Relaxed structures from a DFT study of the fcc Rh(111) / 4 atomic planes of rock-salt TiC(001) / fcc Rh(111) junction

They can include metastable forms and reference structures, such as a clean host or a free molecule. Learned potentials proposed many of the starting structures, and made any amorphous part.

The stack (C40Rh148Ti40), relaxed in r2SCAN under constraints:
228
Lattice="9.6854 0 0 0.2485 9.6806 0 0 0 42" pbc="T T F"
Rh 8.166 0.407 6.5
Rh 1.08 1.053 6.5
Rh 3.68 1.698 6.5
Rh 6.279 2.344 6.5
Rh 8.878 2.989 6.5
Rh 1.792 3.634 6.5
Rh 4.392 4.28 6.5
Rh 6.991 4.925 6.5
Rh 9.59 5.57 6.5
Rh 2.504 6.216 6.5
Rh 5.104 6.861 6.5
Rh 7.703 7.507 6.5
Rh 0.617 8.152 6.5
Rh 3.216 8.797 6.5
Rh 5.816 9.443 6.5
Rh 4.076 0.197 8.695
Rh 6.676 0.842 8.695
Rh 9.275 1.488 8.695
Rh 2.189 2.133 8.695
Rh 4.788 2.778 8.695
Rh 7.387 3.424 8.695
Rh 0.301 4.069 8.695
Rh 2.901 4.714 8.695
Rh 5.5 5.36 8.695
Rh 8.099 6.005 8.695
Rh 1.013 6.651 8.695
Rh 3.613 7.296 8.695
Rh 6.212 7.941 8.695
Rh 8.811 8.587 8.695
Rh 1.725 9.232 8.695
Rh 7.773 1.924 10.831
Rh 0.714 2.574 10.847
Rh 8.494 4.504 10.834
Rh 9.219 7.083 10.834
Rh 7.305 9.018 10.832
Rh 0.249 9.67 10.836
Rh 2.599 0.636 10.893
Rh 5.175 1.278 10.885
Rh 3.299 3.215 10.895
Rh 5.879 3.855 10.879
Rh 1.426 5.151 10.867
Rh 4.004 5.791 10.889
Rh 6.589 6.433 10.852
Rh 2.14 7.734 10.884
Rh 4.716 8.374 10.881
Rh 8.153 0.421 12.945
Rh 8.893 2.987 12.96
Rh 6.977 4.937 13.024
Rh 9.624 5.569 13.005
Rh 7.676 7.528 12.957
Rh 0.661 8.165 13.031
Rh 1.125 1.085 13.055
Rh 3.701 1.708 13.142
Rh 6.296 2.358 13.103
Rh 1.819 3.684 13.111
Rh 2.525 6.261 13.125
Rh 5.119 6.862 13.138
Rh 3.234 8.819 13.124
Rh 5.84 9.45 13.119
Rh 4.404 4.281 13.152
Rh 9.266 1.488 15.045
Rh 8.103 6.058 15.035
Rh 8.801 8.609 15.002
Rh 7.476 3.478 15.232
Rh 0.232 4.079 15.246
Rh 4.048 0.162 15.354
Rh 6.798 0.866 15.402
Rh 2.137 2.249 15.44
Rh 4.818 2.671 15.414
Rh 2.835 4.831 15.373
Rh 0.901 6.699 15.418
Rh 3.537 7.363 15.384
Rh 5.543 5.274 15.454
Rh 6.285 7.919 15.45
Rh 1.646 9.317 15.459
C 8.686 3.839 17.199
C 3.974 8.679 17.27
C 7.604 0.931 17.386
C 4.763 1.94 17.437
C 1.906 2.827 17.446
C 2.944 5.756 17.366
C 9.763 6.748 17.382
C 1.111 9.63 17.446
Ti 9.643 1.925 17.489
Ti 6.685 2.846 17.533
Ti 1.008 4.833 17.523
C 5.796 4.847 17.471
Ti 7.739 5.766 17.494
C 6.828 7.726 17.452
Ti 8.811 8.691 17.496
Ti 2.808 0.923 17.581
Ti 3.857 3.839 17.571
Ti 4.901 6.753 17.577
Ti 2.016 7.716 17.572
Ti 5.917 9.644 17.566
Ti 7.643 0.943 19.615
C 9.602 1.909 19.599
Ti 1.888 2.872 19.623
C 6.735 2.873 19.624
Ti 8.688 3.84 19.63
C 0.965 4.808 19.612
Ti 5.814 4.806 19.631
Ti 2.935 5.78 19.645
C 7.779 5.769 19.596
Ti 9.733 6.738 19.609
C 2.022 7.713 19.643
Ti 6.848 7.718 19.628
C 8.812 8.68 19.603
Ti 1.096 9.646 19.619
C 2.814 0.927 19.659
Ti 4.765 1.898 19.662
C 3.849 3.839 19.664
C 4.886 6.753 19.662
Ti 3.974 8.683 19.699
C 5.923 9.65 19.653
Ti 9.608 1.899 21.734
C 8.692 3.834 21.726
C 9.734 6.751 21.731
Ti 8.813 8.683 21.736
C 1.091 9.652 21.748
Ti 2.817 0.942 21.802
C 7.646 0.932 21.753
C 4.764 1.91 21.849
C 1.89 2.867 21.767
Ti 6.718 2.864 21.78
Ti 3.856 3.836 21.776
Ti 0.967 4.804 21.753
C 5.799 4.812 21.783
C 2.939 5.769 21.782
Ti 7.771 5.782 21.755
Ti 4.889 6.746 21.788
Ti 2.019 7.717 21.781
C 6.849 7.715 21.768
C 3.98 8.679 21.846
Ti 5.927 9.649 21.804
Ti 7.632 0.932 23.826
Ti 1.862 2.851 23.837
Ti 8.68 3.83 23.807
Ti 9.736 6.75 23.798
Ti 6.879 7.732 23.846
Ti 1.109 9.651 23.805
C 6.741 2.839 23.942
C 0.958 4.84 23.935
Ti 5.859 4.839 23.86
Ti 2.886 5.743 23.859
C 7.783 5.741 23.917
C 2.004 7.747 23.945
C 2.811 0.936 24.005
Ti 4.773 1.913 24.001
Ti 3.966 8.677 24.005
C 8.82 8.676 24.036
C 5.936 9.652 24.015
C 9.603 1.901 24.058
C 4.895 6.757 24.14
C 3.862 3.831 24.155
Rh 9.173 0.475 25.944
Rh 7.119 2.487 25.938
Rh 7.868 5.114 25.924
Rh 0.873 5.55 25.93
Rh 1.621 8.16 25.933
Rh 2.195 1.062 25.96
Rh 0.189 2.978 25.969
Rh 2.764 3.71 26.041
Rh 5.922 6.902 26.045
Rh 8.615 7.669 25.965
Rh 6.564 9.531 25.968
Rh 5.192 4.234 26.144
Rh 3.479 6.37 26.161
Rh 4.965 0.284 28.168
Rh 7.552 0.915 28.156
Rh 0.5 1.531 28.166
Rh 3.117 2.188 28.2
Rh 5.7 2.813 28.225
Rh 8.287 3.495 28.158
Rh 1.203 4.103 28.189
Rh 6.399 5.41 28.202
Rh 9 6.085 28.16
Rh 1.921 6.708 28.201
Rh 7.092 8.026 28.185
Rh 9.72 8.668 28.158
Rh 2.661 9.295 28.175
Rh 3.801 4.806 28.29
Rh 4.535 7.417 28.276
Rh 0.893 0.052 30.371
Rh 3.493 0.699 30.394
Rh 6.091 1.342 30.39
Rh 8.691 1.993 30.386
Rh 1.602 2.629 30.385
Rh 4.204 3.272 30.414
Rh 6.813 3.921 30.39
Rh 9.402 4.575 30.385
Rh 2.306 5.214 30.41
Rh 4.923 5.863 30.423
Rh 7.525 6.508 30.389
Rh 0.426 7.155 30.377
Rh 3.028 7.801 30.408
Rh 5.635 8.456 30.408
Rh 8.232 9.091 30.388
Rh 9.089 0.489 32.561
Rh 2.003 1.135 32.561
Rh 4.602 1.78 32.561
Rh 7.202 2.426 32.561
Rh 0.116 3.071 32.561
Rh 2.715 3.716 32.561
Rh 5.314 4.362 32.561
Rh 7.914 5.007 32.561
Rh 0.828 5.652 32.561
Rh 3.427 6.298 32.561
Rh 6.026 6.943 32.561
Rh 8.626 7.589 32.561
Rh 1.54 8.234 32.561
Rh 4.139 8.879 32.561
Rh 6.738 9.525 32.561
Rh 4.999 0.279 34.755
Rh 7.598 0.924 34.755
Rh 0.512 1.57 34.755
Rh 3.112 2.215 34.755
Rh 5.711 2.86 34.755
Rh 8.31 3.506 34.755
Rh 1.224 4.151 34.755
Rh 3.824 4.796 34.755
Rh 6.423 5.442 34.755
Rh 9.022 6.087 34.755
Rh 1.936 6.733 34.755
Rh 4.535 7.378 34.755
Rh 7.135 8.023 34.755
Rh 9.734 8.669 34.755
Rh 2.648 9.314 34.755

The stack (C40Rh146Ti40), relaxed in r2SCAN under constraints:
226
Lattice="9.6854 0 0 0.2485 9.6806 0 0 0 42" pbc="T T F"
Rh 8.166 0.407 6.5
Rh 1.08 1.053 6.5
Rh 3.68 1.698 6.5
Rh 6.279 2.344 6.5
Rh 8.878 2.989 6.5
Rh 1.792 3.634 6.5
Rh 4.392 4.28 6.5
Rh 6.991 4.925 6.5
Rh 9.59 5.57 6.5
Rh 2.504 6.216 6.5
Rh 5.104 6.861 6.5
Rh 7.703 7.507 6.5
Rh 0.617 8.152 6.5
Rh 3.216 8.797 6.5
Rh 5.816 9.443 6.5
Rh 4.076 0.197 8.695
Rh 6.676 0.842 8.695
Rh 9.275 1.488 8.695
Rh 2.189 2.133 8.695
Rh 4.788 2.778 8.695
Rh 7.387 3.424 8.695
Rh 0.301 4.069 8.695
Rh 2.901 4.714 8.695
Rh 5.5 5.36 8.695
Rh 8.099 6.005 8.695
Rh 1.013 6.651 8.695
Rh 3.613 7.296 8.695
Rh 6.212 7.941 8.695
Rh 8.811 8.587 8.695
Rh 1.725 9.232 8.695
Rh 7.773 1.924 10.831
Rh 0.713 2.574 10.847
Rh 8.495 4.504 10.834
Rh 9.219 7.083 10.835
Rh 7.305 9.018 10.833
Rh 0.249 9.67 10.836
Rh 2.599 0.636 10.894
Rh 5.175 1.278 10.884
Rh 3.298 3.216 10.893
Rh 5.879 3.855 10.878
Rh 1.425 5.151 10.867
Rh 4.004 5.792 10.889
Rh 6.589 6.433 10.852
Rh 2.14 7.733 10.886
Rh 4.716 8.374 10.882
Rh 8.155 0.42 12.946
Rh 8.895 2.987 12.961
Rh 6.977 4.938 13.021
Rh 9.624 5.571 13.008
Rh 7.677 7.528 12.958
Rh 0.66 8.166 13.035
Rh 1.125 1.085 13.058
Rh 3.7 1.707 13.139
Rh 6.296 2.359 13.101
Rh 1.817 3.684 13.109
Rh 4.404 4.281 13.149
Rh 2.524 6.262 13.126
Rh 5.118 6.861 13.139
Rh 3.234 8.816 13.126
Rh 5.84 9.45 13.116
Rh 9.266 1.489 15.049
Rh 8.101 6.057 15.036
Rh 8.8 8.609 15.007
Rh 7.475 3.478 15.223
Rh 4.052 0.158 15.347
Rh 0.233 4.081 15.255
Rh 6.8 0.869 15.388
Rh 2.138 2.251 15.431
Rh 4.822 2.669 15.408
Rh 2.835 4.826 15.359
Rh 5.548 5.273 15.447
Rh 0.899 6.699 15.426
Rh 3.536 7.358 15.403
Rh 6.291 7.921 15.445
Rh 1.645 9.319 15.459
C 8.706 3.85 17.21
C 3.99 8.687 17.243
C 2.962 5.773 17.343
C 7.629 0.94 17.379
C 4.783 1.954 17.428
C 1.921 2.838 17.443
C 9.779 6.756 17.403
Ti 9.658 1.933 17.496
Ti 6.709 2.858 17.539
Ti 1.021 4.842 17.529
C 5.817 4.855 17.473
Ti 7.763 5.775 17.505
C 6.85 7.734 17.45
Ti 8.833 8.7 17.513
C 1.124 9.639 17.453
Ti 2.821 0.935 17.574
Ti 3.877 3.853 17.564
Ti 4.926 6.758 17.573
Ti 2.022 7.724 17.576
Ti 5.941 9.655 17.556
C 2.827 0.939 19.639
Ti 7.667 0.953 19.642
Ti 4.786 1.916 19.649
C 9.618 1.92 19.601
Ti 1.902 2.886 19.634
C 6.758 2.885 19.627
Ti 8.711 3.849 19.647
C 3.869 3.855 19.646
C 0.981 4.817 19.619
Ti 5.833 4.816 19.648
C 7.801 5.783 19.626
Ti 9.75 6.749 19.639
C 4.904 6.759 19.641
C 2.031 7.717 19.644
Ti 6.873 7.729 19.631
C 8.831 8.692 19.613
Ti 1.104 9.655 19.635
C 5.945 9.659 19.636
Ti 2.951 5.786 19.658
Ti 3.99 8.687 19.683
C 7.666 0.945 21.784
Ti 2.818 0.951 21.77
C 4.786 1.919 21.785
Ti 9.633 1.908 21.77
C 1.909 2.881 21.775
Ti 6.746 2.884 21.8
Ti 3.876 3.849 21.781
C 8.709 3.861 21.755
Ti 0.987 4.827 21.778
C 5.845 4.82 21.817
C 2.947 5.783 21.777
Ti 7.793 5.79 21.771
Ti 4.915 6.74 21.782
C 9.738 6.755 21.811
Ti 2.013 7.72 21.78
C 6.876 7.714 21.77
C 3.985 8.69 21.77
Ti 8.832 8.689 21.798
C 1.106 9.658 21.768
Ti 5.953 9.668 21.774
Ti 8.757 3.823 23.836
Ti 6.814 7.748 23.84
C 2.818 0.947 23.918
Ti 7.665 0.946 23.906
Ti 4.759 1.896 23.891
C 9.648 1.932 23.904
Ti 1.93 2.888 23.875
C 6.733 2.853 23.95
C 3.865 3.849 23.925
C 1.011 4.831 23.909
Ti 2.95 5.788 23.871
C 4.895 6.748 23.904
C 2.029 7.718 23.907
Ti 3.968 8.683 23.866
C 5.926 9.647 23.91
Ti 1.133 9.677 23.867
Ti 5.834 4.807 23.965
Ti 9.753 6.768 23.965
C 8.843 8.725 23.973
C 7.793 5.787 24.211
Rh 2.638 0.812 25.885
Rh 0.121 2.202 25.877
Rh 6.428 2.478 25.905
Rh 3.947 3.956 25.891
Rh 1.12 4.841 25.885
Rh 4.816 6.792 25.878
Rh 1.997 7.707 25.875
Rh 9.248 9.176 25.918
Rh 5.779 9.427 25.882
Rh 8.047 4.603 26.046
Rh 7.638 7.098 26.04
Rh 4.533 2.632 28.033
Rh 5.196 5.219 28.013
Rh 0.747 6.503 28.014
Rh 1.45 9.115 28.01
Rh 3.84 0.056 28.059
Rh 6.409 0.744 28.079
Rh 8.959 1.273 28.104
Rh 1.906 2.015 28.067
Rh 9.698 3.887 28.072
Rh 2.634 4.57 28.068
Rh 3.353 7.154 28.07
Rh 5.93 7.82 28.053
Rh 7.117 3.305 28.179
Rh 8.514 8.384 28.192
Rh 7.806 5.858 28.275
Rh 2.31 0.486 30.268
Rh 4.908 1.13 30.277
Rh 7.515 1.783 30.307
Rh 0.424 2.406 30.287
Rh 3.016 3.064 30.266
Rh 5.611 3.715 30.283
Rh 8.239 4.352 30.338
Rh 1.134 5.003 30.282
Rh 3.727 5.648 30.272
Rh 6.318 6.299 30.308
Rh 8.956 6.93 30.327
Rh 1.844 7.589 30.271
Rh 4.435 8.233 30.279
Rh 7.043 8.885 30.3
Rh 9.657 9.516 30.3
Rh 7.906 0.274 32.457
Rh 0.82 0.919 32.457
Rh 3.419 1.565 32.457
Rh 6.018 2.21 32.457
Rh 8.618 2.855 32.457
Rh 1.532 3.501 32.457
Rh 4.131 4.146 32.457
Rh 6.73 4.792 32.457
Rh 9.33 5.437 32.457
Rh 2.244 6.082 32.457
Rh 4.843 6.728 32.457
Rh 7.442 7.373 32.457
Rh 0.356 8.018 32.457
Rh 2.955 8.664 32.457
Rh 5.555 9.309 32.457
Rh 3.815 0.063 34.651
Rh 6.415 0.709 34.651
Rh 9.014 1.354 34.651
Rh 1.928 1.999 34.651
Rh 4.527 2.645 34.651
Rh 7.127 3.29 34.651
Rh 9.726 3.936 34.651
Rh 2.64 4.581 34.651
Rh 5.239 5.226 34.651
Rh 7.839 5.872 34.651
Rh 0.753 6.517 34.651
Rh 3.352 7.162 34.651
Rh 5.951 7.808 34.651
Rh 8.551 8.453 34.651
Rh 1.465 9.099 34.651

One of the parted halves (C40Rh75Ti40), relaxed in r2SCAN with the first 30 atoms held:
155
Lattice="9.6854 0 0 0.2485 9.6806 0 0 0 42" pbc="T T F"
Rh 8.166 0.407 6.5
Rh 1.08 1.053 6.5
Rh 3.68 1.698 6.5
Rh 6.279 2.344 6.5
Rh 8.878 2.989 6.5
Rh 1.792 3.634 6.5
Rh 4.392 4.28 6.5
Rh 6.991 4.925 6.5
Rh 9.59 5.57 6.5
Rh 2.504 6.216 6.5
Rh 5.104 6.861 6.5
Rh 7.703 7.507 6.5
Rh 0.617 8.152 6.5
Rh 3.216 8.797 6.5
Rh 5.816 9.443 6.5
Rh 4.076 0.197 8.695
Rh 6.676 0.842 8.695
Rh 9.275 1.488 8.695
Rh 2.189 2.133 8.695
Rh 4.788 2.778 8.695
Rh 7.387 3.424 8.695
Rh 0.301 4.069 8.695
Rh 2.901 4.714 8.695
Rh 5.5 5.36 8.695
Rh 8.099 6.005 8.695
Rh 1.013 6.651 8.695
Rh 3.613 7.296 8.695
Rh 6.212 7.941 8.695
Rh 8.811 8.587 8.695
Rh 1.725 9.232 8.695
Rh 5.183 1.277 10.831
Rh 5.907 3.856 10.835
Rh 3.994 5.79 10.832
Rh 6.624 6.442 10.837
Rh 4.71 8.377 10.828
Rh 7.337 9.027 10.847
Rh 2.568 0.627 10.878
Rh 7.8 1.924 10.868
Rh 0.692 2.564 10.89
Rh 3.278 3.206 10.851
Rh 8.513 4.506 10.883
Rh 1.405 5.147 10.88
Rh 9.222 7.089 10.892
Rh 2.113 7.731 10.883
Rh 9.922 9.669 10.897
Rh 5.09 6.877 12.944
Rh 3.669 1.708 13.022
Rh 6.312 2.341 13.006
Rh 4.366 4.302 12.958
Rh 7.033 4.934 13.035
Rh 5.83 9.442 12.956
Rh 8.193 0.454 13.115
Rh 8.898 3.032 13.127
Rh 1.807 3.631 13.132
Rh 9.608 5.594 13.118
Rh 2.53 6.22 13.116
Rh 7.748 7.533 13.056
Rh 0.638 8.159 13.141
Rh 3.236 8.81 13.099
Rh 1.093 1.052 13.152
Rh 4.788 2.829 15.04
Rh 5.485 5.386 15.005
Rh 6.202 7.945 15.038
Rh 4.165 0.241 15.239
Rh 6.605 0.851 15.234
Rh 9.213 1.613 15.394
Rh 2.235 2.035 15.448
Rh 7.267 3.464 15.426
Rh 0.234 4.144 15.36
Rh 0.982 6.62 15.353
Rh 3.733 7.309 15.408
Rh 1.76 9.124 15.4
Rh 2.969 4.678 15.452
Rh 8.014 6.081 15.478
Rh 8.762 8.699 15.458
C 5.373 0.55 17.224
C 0.655 5.39 17.272
C 9.307 2.455 17.401
C 6.452 3.456 17.398
C 4.541 7.324 17.394
C 1.693 8.329 17.413
Ti 7.375 1.539 17.526
C 2.479 1.558 17.463
Ti 4.427 2.47 17.488
C 3.514 4.439 17.451
Ti 5.498 5.39 17.493
C 7.48 6.34 17.463
Ti 6.573 8.31 17.487
Ti 3.623 9.24 17.526
C 8.519 9.219 17.464
Ti 0.536 0.551 17.567
Ti 1.58 3.463 17.563
Ti 8.389 4.422 17.57
Ti 2.606 6.357 17.556
Ti 9.421 7.315 17.577
Ti 5.375 0.549 19.636
Ti 2.499 1.518 19.627
C 7.328 1.514 19.63
C 4.466 2.481 19.609
Ti 9.302 2.486 19.642
Ti 6.414 3.446 19.617
C 1.571 3.46 19.65
Ti 3.538 4.426 19.623
C 5.498 5.389 19.613
C 2.611 6.359 19.645
Ti 7.457 6.353 19.626
Ti 4.582 7.333 19.617
Ti 1.697 8.292 19.642
C 6.532 8.298 19.61
C 3.671 9.265 19.63
Ti 8.498 9.262 19.628
C 0.532 0.549 19.655
C 8.386 4.419 19.652
Ti 0.657 5.389 19.669
C 9.427 7.318 19.657
Ti 0.532 0.549 21.771
C 5.374 0.549 21.772
C 2.495 1.52 21.793
Ti 7.336 1.516 21.766
Ti 4.455 2.489 21.765
C 9.296 2.482 21.794
Ti 1.579 3.451 21.774
C 6.418 3.453 21.784
C 3.538 4.422 21.789
Ti 8.374 4.418 21.773
C 0.656 5.389 21.792
Ti 5.498 5.389 21.764
Ti 2.623 6.36 21.771
C 7.458 6.357 21.791
C 4.579 7.326 21.782
Ti 9.418 7.328 21.776
C 1.702 8.297 21.794
Ti 6.542 8.29 21.765
Ti 3.661 9.263 21.766
C 8.502 9.259 21.794
Ti 5.374 0.549 23.858
Ti 2.495 1.517 23.867
Ti 9.298 2.484 23.868
Ti 6.417 3.451 23.862
Ti 3.537 4.423 23.866
Ti 0.656 5.39 23.869
Ti 7.46 6.355 23.867
Ti 4.58 7.327 23.861
Ti 1.7 8.295 23.869
Ti 8.502 9.262 23.867
C 0.532 0.549 23.982
C 7.333 1.517 23.972
C 4.458 2.484 23.966
C 1.576 3.453 23.979
C 8.378 4.422 23.979
C 5.498 5.389 23.968
C 2.62 6.357 23.978
C 9.422 7.325 23.98
C 6.539 8.295 23.966
C 3.664 9.262 23.972

One of the parted halves (Rh75), relaxed in r2SCAN with the first 30 atoms held:
75
Lattice="9.6854 0 0 0.2485 9.6806 0 0 0 42" pbc="T T F"
Rh 6.967 0.284 32.706
Rh 9.566 0.929 32.706
Rh 2.48 1.575 32.706
Rh 5.079 2.22 32.706
Rh 7.679 2.866 32.706
Rh 0.593 3.511 32.706
Rh 3.192 4.156 32.706
Rh 5.791 4.802 32.706
Rh 8.391 5.447 32.706
Rh 1.305 6.092 32.706
Rh 3.904 6.738 32.706
Rh 6.503 7.383 32.706
Rh 9.103 8.029 32.706
Rh 2.017 8.674 32.706
Rh 4.616 9.319 32.706
Rh 1.372 0.495 34.901
Rh 3.971 1.14 34.901
Rh 6.57 1.785 34.901
Rh 9.17 2.431 34.901
Rh 2.084 3.076 34.901
Rh 4.683 3.722 34.901
Rh 7.282 4.367 34.901
Rh 0.196 5.012 34.901
Rh 2.795 5.658 34.901
Rh 5.395 6.303 34.901
Rh 7.994 6.948 34.901
Rh 0.908 7.594 34.901
Rh 3.507 8.239 34.901
Rh 6.107 8.885 34.901
Rh 8.706 9.53 34.901
Rh 6.981 0.298 26.18
Rh 9.581 0.943 26.18
Rh 2.495 1.589 26.18
Rh 5.094 2.234 26.18
Rh 7.693 2.88 26.18
Rh 0.607 3.525 26.18
Rh 3.206 4.17 26.18
Rh 5.806 4.816 26.18
Rh 8.405 5.461 26.18
Rh 1.319 6.106 26.18
Rh 3.918 6.752 26.18
Rh 6.518 7.397 26.18
Rh 9.117 8.042 26.18
Rh 2.031 8.688 26.18
Rh 4.63 9.333 26.18
Rh 1.385 0.508 28.332
Rh 3.984 1.154 28.333
Rh 6.584 1.799 28.332
Rh 9.183 2.444 28.332
Rh 2.097 3.09 28.332
Rh 4.696 3.735 28.332
Rh 7.296 4.381 28.332
Rh 0.21 5.026 28.333
Rh 2.809 5.671 28.332
Rh 5.408 6.317 28.332
Rh 8.008 6.962 28.333
Rh 0.922 7.607 28.332
Rh 3.521 8.253 28.332
Rh 6.12 8.898 28.332
Rh 8.72 9.544 28.332
Rh 2.876 0.073 30.522
Rh 5.475 0.719 30.522
Rh 8.075 1.364 30.522
Rh 0.989 2.009 30.522
Rh 3.588 2.655 30.522
Rh 6.187 3.3 30.522
Rh 8.787 3.946 30.522
Rh 1.701 4.591 30.522
Rh 4.3 5.236 30.522
Rh 6.899 5.882 30.522
Rh 9.499 6.527 30.522
Rh 2.413 7.172 30.522
Rh 5.012 7.818 30.522
Rh 7.611 8.463 30.522
Rh 0.525 9.108 30.522

One of the parted halves (Rh75, net moment 12.5 μB), relaxed in r2SCAN with the first 30 atoms held:
75
Lattice="9.6854 0 0 0.2485 9.6806 0 0 0 42" pbc="T T F"
Rh 6.967 0.284 32.706
Rh 9.566 0.929 32.706
Rh 2.48 1.575 32.706
Rh 5.079 2.22 32.706
Rh 7.679 2.866 32.706
Rh 0.593 3.511 32.706
Rh 3.192 4.156 32.706
Rh 5.791 4.802 32.706
Rh 8.391 5.447 32.706
Rh 1.305 6.092 32.706
Rh 3.904 6.738 32.706
Rh 6.503 7.383 32.706
Rh 9.103 8.029 32.706
Rh 2.017 8.674 32.706
Rh 4.616 9.319 32.706
Rh 1.372 0.495 34.901
Rh 3.971 1.14 34.901
Rh 6.57 1.785 34.901
Rh 9.17 2.431 34.901
Rh 2.084 3.076 34.901
Rh 4.683 3.722 34.901
Rh 7.282 4.367 34.901
Rh 0.196 5.012 34.901
Rh 2.795 5.658 34.901
Rh 5.395 6.303 34.901
Rh 7.994 6.948 34.901
Rh 0.908 7.594 34.901
Rh 3.507 8.239 34.901
Rh 6.107 8.885 34.901
Rh 8.706 9.53 34.901
Rh 6.98 0.297 26.178
Rh 9.579 0.943 26.178
Rh 2.494 1.588 26.178
Rh 5.093 2.234 26.178
Rh 7.692 2.879 26.178
Rh 0.606 3.524 26.178
Rh 3.205 4.17 26.178
Rh 5.804 4.815 26.178
Rh 8.404 5.46 26.178
Rh 1.318 6.106 26.178
Rh 3.918 6.751 26.178
Rh 6.517 7.397 26.178
Rh 9.116 8.042 26.178
Rh 2.03 8.687 26.178
Rh 4.629 9.332 26.178
Rh 1.384 0.507 28.333
Rh 3.983 1.152 28.333
Rh 6.583 1.798 28.333
Rh 9.182 2.443 28.333
Rh 2.096 3.089 28.333
Rh 4.695 3.734 28.333
Rh 7.294 4.379 28.333
Rh 0.209 5.025 28.333
Rh 2.808 5.67 28.333
Rh 5.407 6.316 28.333
Rh 8.007 6.961 28.333
Rh 0.92 7.606 28.333
Rh 3.52 8.251 28.333
Rh 6.119 8.897 28.333
Rh 8.718 9.542 28.333
Rh 2.876 0.073 30.521
Rh 5.475 0.718 30.522
Rh 8.074 1.363 30.522
Rh 0.988 2.009 30.521
Rh 3.587 2.654 30.521
Rh 6.187 3.299 30.522
Rh 8.786 3.945 30.522
Rh 1.7 4.59 30.522
Rh 4.3 5.236 30.522
Rh 6.899 5.881 30.521
Rh 9.499 6.526 30.521
Rh 2.412 7.172 30.522
Rh 5.012 7.817 30.522
Rh 7.611 8.462 30.521
Rh 0.525 9.108 30.521
